Relaxed surfaces of MnFeCo2 (P4/mmm)

Miller indices refer to the conventional cell with roughly a = 4.0 Å, c = 2.8 Å. A slab's termination, or an adsorbate's site, needn't be the most stable one. Unless it was free, the lattice is the bulk crystal's, which may come from another functional.

A (111) slab (10 Co, 5 Fe and 5 Mn atoms, net moment 46.7 μB), relaxed in RPBE:
20
Lattice="4.9953 0 0 1.6603 4.7114 0 0 0 22.4344" pbc="T T F"
Mn 4.982 3.526 7.092
Fe 1.684 1.192 7.199
Co 4.182 1.157 7.209
Co 2.481 3.559 7.209
Fe 0.002 0.001 9.171
Co 2.507 0.003 9.181
Co 0.836 2.364 9.181
Mn 3.339 2.364 9.173
Mn 1.675 1.186 11.217
Co 4.172 1.186 11.217
Co 2.505 3.541 11.217
Fe 5.003 3.541 11.217
Mn 0.01 0.007 13.261
Co 2.513 0.007 13.253
Co 0.842 2.368 13.253
Fe 3.348 2.37 13.264
Fe 1.666 1.179 15.235
Co 4.163 1.214 15.226
Co 2.528 3.523 15.226
Mn 5.023 3.556 15.342

A (111) slab with H added as an adsorbate (30 Co, 15 Fe, 1 H and 15 Mn atoms, net moment 139.4 μB), relaxed in RPBE with the first 36 atoms held:
61
Lattice="6.6556 4.7114 0 -1.6748 9.4227 0 0 0 22.4344" pbc="T T F"
Mn -0.014 3.526 5.842
Mn 4.982 3.526 5.842
Mn 1.647 8.238 5.842
Fe 1.684 1.192 5.949
Fe 3.344 5.903 5.949
Fe 5.004 10.615 5.949
Co 2.481 3.559 5.959
Co 0.847 5.869 5.959
Co 5.842 5.869 5.959
Co -0.854 8.271 5.959
Co 4.142 8.271 5.959
Co 2.507 10.58 5.959
Fe 0.002 0.001 7.921
Co 0.836 2.364 7.931
Mn 3.339 2.364 7.923
Co -0.828 4.714 7.931
Fe 1.662 4.713 7.921
Co 4.168 4.714 7.931
Mn 0.004 7.075 7.923
Co 2.496 7.075 7.931
Mn 5 7.075 7.923
Co 0.832 9.426 7.931
Fe 3.322 9.424 7.921
Co 4.157 11.786 7.931
Mn 1.675 1.186 9.967
Fe 0.007 3.541 9.967
Co 2.505 3.541 9.967
Fe 5.003 3.541 9.967
Co 0.837 5.897 9.967
Mn 3.335 5.897 9.967
Co 5.833 5.897 9.967
Co -0.83 8.253 9.967
Fe 1.668 8.253 9.967
Co 4.165 8.253 9.967
Co 2.498 10.608 9.967
Mn 4.995 10.608 9.967
Mn 0.01 0.008 12.009
Co 0.839 2.371 12.009
Co -0.823 4.721 12
Mn 1.673 4.719 12.009
Co 4.174 4.717 12.001
Fe 0.014 7.084 12.007
Co 2.499 7.078 12.008
Fe 5.007 7.081 12.01
Co 0.838 9.431 12.001
Mn 3.332 9.43 12.011
Fe 1.673 11.791 12.012
Co 4.166 11.785 12.01
Fe 1.661 1.185 13.988
Co 2.528 3.52 13.968
Co 0.816 5.92 13.991
Fe 3.326 5.886 13.981
Co 5.828 5.93 13.964
Co -0.807 8.245 13.958
Co 4.171 8.22 13.973
Co 2.499 10.634 13.968
Fe 4.988 10.6 14.011
Mn 0.023 3.568 14.098
Mn 1.681 8.272 14.086
Mn 3.352 12.974 14.094
H -0.297 5.173 15.038

A (111) slab with H added as an adsorbate (30 Co, 15 Fe, 1 H and 15 Mn atoms, net moment 139.3 μB), relaxed in RPBE with the first 36 atoms held:
61
Lattice="6.6556 4.7114 0 -1.6748 9.4227 0 0 0 22.4344" pbc="T T F"
Mn -0.014 3.526 5.842
Mn 4.982 3.526 5.842
Mn 1.647 8.238 5.842
Fe 1.684 1.192 5.949
Fe 3.344 5.903 5.949
Fe 5.004 10.615 5.949
Co 2.481 3.559 5.959
Co 0.847 5.869 5.959
Co 5.842 5.869 5.959
Co -0.854 8.271 5.959
Co 4.142 8.271 5.959
Co 2.507 10.58 5.959
Fe 0.002 0.001 7.921
Co 0.836 2.364 7.931
Mn 3.339 2.364 7.923
Co -0.828 4.714 7.931
Fe 1.662 4.713 7.921
Co 4.168 4.714 7.931
Mn 0.004 7.075 7.923
Co 2.496 7.075 7.931
Mn 5 7.075 7.923
Co 0.832 9.426 7.931
Fe 3.322 9.424 7.921
Co 4.157 11.786 7.931
Mn 1.675 1.186 9.967
Fe 0.007 3.541 9.967
Co 2.505 3.541 9.967
Fe 5.003 3.541 9.967
Co 0.837 5.897 9.967
Mn 3.335 5.897 9.967
Co 5.833 5.897 9.967
Co -0.83 8.253 9.967
Fe 1.668 8.253 9.967
Co 4.165 8.253 9.967
Co 2.498 10.608 9.967
Mn 4.995 10.608 9.967
Co 0.843 2.369 12.003
Fe 3.347 2.371 12.013
Co -0.822 4.719 12.004
Mn 1.671 4.722 12.017
Co 4.175 4.719 12.003
Fe 0.015 7.083 11.989
Co 2.504 7.081 12.006
Fe 5.009 7.08 12.013
Mn -1.661 9.429 12.017
Co 0.841 9.431 12.006
Mn 3.334 9.432 12.014
Co 4.163 11.791 12.004
Fe 1.662 1.176 13.99
Co 2.53 3.526 13.969
Co 0.816 5.941 13.977
Fe 3.322 5.888 13.99
Co 5.827 5.926 13.969
Co -0.796 8.218 13.977
Co 4.192 8.233 13.972
Co 2.488 10.64 13.972
Fe 4.976 10.595 13.999
Mn 0.029 3.562 14.098
Mn 1.706 8.28 14.104
Mn 3.354 12.978 14.098
H -0.359 6.818 14.931

A (111) slab with H added as an adsorbate (30 Co, 15 Fe, 1 H and 15 Mn atoms, net moment 139.4 μB), relaxed in RPBE with the first 36 atoms held:
61
Lattice="6.6556 4.7114 0 -1.6748 9.4227 0 0 0 22.4344" pbc="T T F"
Mn -0.014 3.526 5.842
Mn 4.982 3.526 5.842
Mn 1.647 8.238 5.842
Fe 1.684 1.192 5.949
Fe 3.344 5.903 5.949
Fe 5.004 10.615 5.949
Co 2.481 3.559 5.959
Co 0.847 5.869 5.959
Co 5.842 5.869 5.959
Co -0.854 8.271 5.959
Co 4.142 8.271 5.959
Co 2.507 10.58 5.959
Fe 0.002 0.001 7.921
Co 0.836 2.364 7.931
Mn 3.339 2.364 7.923
Co -0.828 4.714 7.931
Fe 1.662 4.713 7.921
Co 4.168 4.714 7.931
Mn 0.004 7.075 7.923
Co 2.496 7.075 7.931
Mn 5 7.075 7.923
Co 0.832 9.426 7.931
Fe 3.322 9.424 7.921
Co 4.157 11.786 7.931
Mn 1.675 1.186 9.967
Fe 0.007 3.541 9.967
Co 2.505 3.541 9.967
Fe 5.003 3.541 9.967
Co 0.837 5.897 9.967
Mn 3.335 5.897 9.967
Co 5.833 5.897 9.967
Co -0.83 8.253 9.967
Fe 1.668 8.253 9.967
Co 4.165 8.253 9.967
Co 2.498 10.608 9.967
Mn 4.995 10.608 9.967
Co 0.848 2.372 12.003
Fe 3.35 2.373 12.013
Co -0.819 4.722 12.006
Mn 1.672 4.723 12.015
Co 4.179 4.722 12.003
Fe 0.014 7.082 11.991
Co 2.506 7.083 12.007
Fe 5.012 7.082 12.013
Mn -1.659 9.43 12.015
Co 0.843 9.432 12.007
Mn 3.333 9.431 12.014
Co 4.167 11.793 12.006
Fe 1.675 1.185 13.992
Co 2.534 3.53 13.967
Co 0.839 5.95 13.984
Fe 3.335 5.897 13.992
Co 5.831 5.928 13.967
Co -0.78 8.236 13.984
Co 4.205 8.243 13.973
Co 2.501 10.649 13.973
Fe 4.975 10.594 13.993
Mn 0.042 3.564 14.096
Mn 5.035 3.566 14.096
Mn 1.708 8.281 14.105
H 0.305 7.288 14.957

A (111) slab with N added as an adsorbate (30 Co, 15 Fe, 15 Mn and 1 N atoms, net moment 138.3 μB), relaxed in RPBE with the first 36 atoms held:
61
Lattice="6.6556 4.7114 0 -1.6748 9.4227 0 0 0 22.4344" pbc="T T F"
Mn -0.014 3.526 5.842
Mn 4.982 3.526 5.842
Mn 1.647 8.238 5.842
Fe 1.684 1.192 5.949
Fe 3.344 5.903 5.949
Fe 5.004 10.615 5.949
Co 2.481 3.559 5.959
Co 0.847 5.869 5.959
Co 5.842 5.869 5.959
Co -0.854 8.271 5.959
Co 4.142 8.271 5.959
Co 2.507 10.58 5.959
Fe 0.002 0.001 7.921
Co 0.836 2.364 7.931
Mn 3.339 2.364 7.923
Co -0.828 4.714 7.931
Fe 1.662 4.713 7.921
Co 4.168 4.714 7.931
Mn 0.004 7.075 7.923
Co 2.496 7.075 7.931
Mn 5 7.075 7.923
Co 0.832 9.426 7.931
Fe 3.322 9.424 7.921
Co 4.157 11.786 7.931
Mn 1.675 1.186 9.967
Fe 0.007 3.541 9.967
Co 2.505 3.541 9.967
Fe 5.003 3.541 9.967
Co 0.837 5.897 9.967
Mn 3.335 5.897 9.967
Co 5.833 5.897 9.967
Co -0.83 8.253 9.967
Fe 1.668 8.253 9.967
Co 4.165 8.253 9.967
Co 2.498 10.608 9.967
Mn 4.995 10.608 9.967
Mn 0.011 0.015 12.008
Co 0.844 2.373 12.006
Fe 3.351 2.371 12.012
Co -0.815 4.723 12.025
Mn 1.678 4.717 12.008
Co 4.179 4.719 12.006
Fe 0.006 7.077 11.964
Co 2.496 7.088 12.02
Fe 5.01 7.083 12.012
Co 0.844 9.421 12.02
Mn 3.333 9.432 12.005
Co 4.169 11.795 12.025
Fe 1.676 1.208 13.989
Co 2.525 3.527 13.959
Co 0.847 5.945 14.016
Fe 3.357 5.891 13.989
Co 5.826 5.921 13.959
Co -0.782 8.246 14.016
Co 4.174 8.242 13.965
Co 2.491 10.62 13.965
Fe 4.954 10.579 14.023
Mn 0.029 3.56 14.118
Mn 1.728 8.295 14.119
Mn 3.353 12.978 14.118
N 0.467 7.403 15.021

A (111) slab with N added as an adsorbate (30 Co, 15 Fe, 15 Mn and 1 N atoms, net moment 137.5 μB), relaxed in RPBE with the first 36 atoms held:
61
Lattice="6.6556 4.7114 0 -1.6748 9.4227 0 0 0 22.4344" pbc="T T F"
Mn -0.014 3.526 5.842
Mn 4.982 3.526 5.842
Mn 1.647 8.238 5.842
Fe 1.684 1.192 5.949
Fe 3.344 5.903 5.949
Fe 5.004 10.615 5.949
Co 2.481 3.559 5.959
Co 0.847 5.869 5.959
Co 5.842 5.869 5.959
Co -0.854 8.271 5.959
Co 4.142 8.271 5.959
Co 2.507 10.58 5.959
Fe 0.002 0.001 7.921
Co 0.836 2.364 7.931
Mn 3.339 2.364 7.923
Co -0.828 4.714 7.931
Fe 1.662 4.713 7.921
Co 4.168 4.714 7.931
Mn 0.004 7.075 7.923
Co 2.496 7.075 7.931
Mn 5 7.075 7.923
Co 0.832 9.426 7.931
Fe 3.322 9.424 7.921
Co 4.157 11.786 7.931
Mn 1.675 1.186 9.967
Fe 0.007 3.541 9.967
Co 2.505 3.541 9.967
Fe 5.003 3.541 9.967
Co 0.837 5.897 9.967
Mn 3.335 5.897 9.967
Co 5.833 5.897 9.967
Co -0.83 8.253 9.967
Fe 1.668 8.253 9.967
Co 4.165 8.253 9.967
Co 2.498 10.608 9.967
Mn 4.995 10.608 9.967
Mn 0.01 0.007 12.029
Co 0.839 2.371 12.022
Fe 3.343 2.366 12.025
Co -0.823 4.719 11.996
Mn 1.678 4.708 12.013
Co 4.173 4.725 12.023
Fe 0.03 7.054 11.968
Co 2.502 7.078 11.996
Fe 4.988 7.107 11.968
Co 0.84 9.426 12.022
Mn 3.323 9.441 12.013
Co 4.169 11.788 12.023
Co 0.832 5.933 13.941
Co 4.197 8.236 13.941
Fe 1.64 1.161 14.047
Co 2.549 3.494 13.987
Fe 3.273 5.885 14.005
Co 5.688 6.092 13.972
Co -0.694 8.052 13.972
Fe 4.964 10.554 14.005
Co 2.468 10.666 13.987
Mn 0.038 3.606 14.104
Mn 1.739 8.261 14.104
Mn 5.069 3.588 14.154
N 0.037 0.026 14.498

A (111) slab with N added as an adsorbate (30 Co, 15 Fe, 15 Mn and 1 N atoms, net moment 137.2 μB), relaxed in RPBE with the first 36 atoms held:
61
Lattice="6.6556 4.7114 0 -1.6748 9.4227 0 0 0 22.4344" pbc="T T F"
Mn -0.014 3.526 5.842
Mn 4.982 3.526 5.842
Mn 1.647 8.238 5.842
Fe 1.684 1.192 5.949
Fe 3.344 5.903 5.949
Fe 5.004 10.615 5.949
Co 2.481 3.559 5.959
Co 0.847 5.869 5.959
Co 5.842 5.869 5.959
Co -0.854 8.271 5.959
Co 4.142 8.271 5.959
Co 2.507 10.58 5.959
Fe 0.002 0.001 7.921
Co 0.836 2.364 7.931
Mn 3.339 2.364 7.923
Co -0.828 4.714 7.931
Fe 1.662 4.713 7.921
Co 4.168 4.714 7.931
Mn 0.004 7.075 7.923
Co 2.496 7.075 7.931
Mn 5 7.075 7.923
Co 0.832 9.426 7.931
Fe 3.322 9.424 7.921
Co 4.157 11.786 7.931
Mn 1.675 1.186 9.967
Fe 0.007 3.541 9.967
Co 2.505 3.541 9.967
Fe 5.003 3.541 9.967
Co 0.837 5.897 9.967
Mn 3.335 5.897 9.967
Co 5.833 5.897 9.967
Co -0.83 8.253 9.967
Fe 1.668 8.253 9.967
Co 4.165 8.253 9.967
Co 2.498 10.608 9.967
Mn 4.995 10.608 9.967
Mn -0.001 0.029 11.97
Co 0.847 2.37 11.993
Co -0.814 4.725 12.024
Mn 1.687 4.701 11.97
Co 4.177 4.722 11.993
Fe 0.014 7.082 11.994
Co 2.497 7.071 12.023
Fe 5.002 7.094 12.018
Co 0.829 9.427 12.023
Mn 3.335 9.433 12.026
Fe 1.683 11.782 12.018
Co 4.171 11.796 12.024
Co 2.511 3.548 13.936
Co 5.841 5.901 13.936
Fe 1.702 1.241 14
Co 0.987 5.735 13.981
Fe 3.396 5.904 14
Co 4.165 8.281 13.991
Co -0.933 8.447 13.981
Co 2.524 10.598 13.991
Mn 0.014 3.501 14.1
Mn 4.967 3.561 14.1
Mn 1.625 8.223 14.148
Fe 5.043 10.642 14.051
N -0.007 7.067 14.564

A (111) slab (30 Co, 15 Fe and 15 Mn atoms, net moment 139.6 μB), relaxed in RPBE with the first 36 atoms held:
60
Lattice="6.6556 4.7114 0 -1.6748 9.4227 0 0 0 22.4344" pbc="T T F"
Mn -0.014 3.526 5.842
Mn 4.982 3.526 5.842
Mn 1.647 8.238 5.842
Fe 1.684 1.192 5.949
Fe 3.344 5.903 5.949
Fe 5.004 10.615 5.949
Co 2.481 3.559 5.959
Co 0.847 5.869 5.959
Co 5.842 5.869 5.959
Co -0.854 8.271 5.959
Co 4.142 8.271 5.959
Co 2.507 10.58 5.959
Fe 0.002 0.001 7.921
Co 0.836 2.364 7.931
Mn 3.339 2.364 7.923
Co -0.828 4.714 7.931
Fe 1.662 4.713 7.921
Co 4.168 4.714 7.931
Mn 0.004 7.075 7.923
Co 2.496 7.075 7.931
Mn 5 7.075 7.923
Co 0.832 9.426 7.931
Fe 3.322 9.424 7.921
Co 4.157 11.786 7.931
Mn 1.675 1.186 9.967
Fe 0.007 3.541 9.967
Co 2.505 3.541 9.967
Fe 5.003 3.541 9.967
Co 0.837 5.897 9.967
Mn 3.335 5.897 9.967
Co 5.833 5.897 9.967
Co -0.83 8.253 9.967
Fe 1.668 8.253 9.967
Co 4.165 8.253 9.967
Co 2.498 10.608 9.967
Mn 4.995 10.608 9.967
Mn 0.012 0.008 12.011
Co 0.843 2.369 12.003
Fe 3.348 2.37 12.012
Co -0.821 4.719 12.003
Mn 1.672 4.719 12.011
Co 4.175 4.719 12.003
Fe 0.013 7.081 12.012
Co 2.503 7.08 12.003
Fe 5.008 7.081 12.012
Co 0.84 9.431 12.003
Mn 3.332 9.431 12.011
Co 4.164 11.792 12.003
Fe 1.669 1.181 13.985
Co 2.53 3.525 13.972
Co 0.831 5.926 13.972
Fe 3.329 5.893 13.985
Co 5.826 5.926 13.971
Co -0.805 8.237 13.971
Co 4.19 8.237 13.972
Co 2.491 10.637 13.972
Fe 4.989 10.604 13.985
Mn 0.03 3.557 14.091
Mn 5.025 3.557 14.091
Mn 1.69 8.268 14.091
